Relaxed structures from a DFT study of gaseous BH(OH); name: hydrido(hydroxo)boron

They can include metastable forms and fragments. An ion may have rearranged or come apart. Learned potentials proposed many of the starting structures.

The neutral form of BH(OH) (1 B, 2 H and 1 O atoms, doublet), relaxed in ωB97X-D3(BJ):
4
pbc="F F F"
B -0.054 0.161 -0.593
H -0.367 -0.697 -1.374
O 0.084 -0.109 0.712
H 0.337 0.644 1.255

The cation of BH(OH) (1 B, 2 H and 1 O atoms, charge +1, singlet), relaxed in ωB97X-D3(BJ):
4
pbc="F F F"
B -0.127 -0.112 -0.53
H -0.395 -0.351 -1.649
O 0.152 0.136 0.628
H 0.37 0.327 1.551

The anion of BH(OH) (1 B, 2 H and 1 O atoms, charge -1, singlet), relaxed in ωB97X-D3(BJ):
4
pbc="F F F"
B -0.145 0.25 -0.628
H -0.378 -0.822 -1.234
O 0.172 -0.122 0.698
H 0.351 0.694 1.163
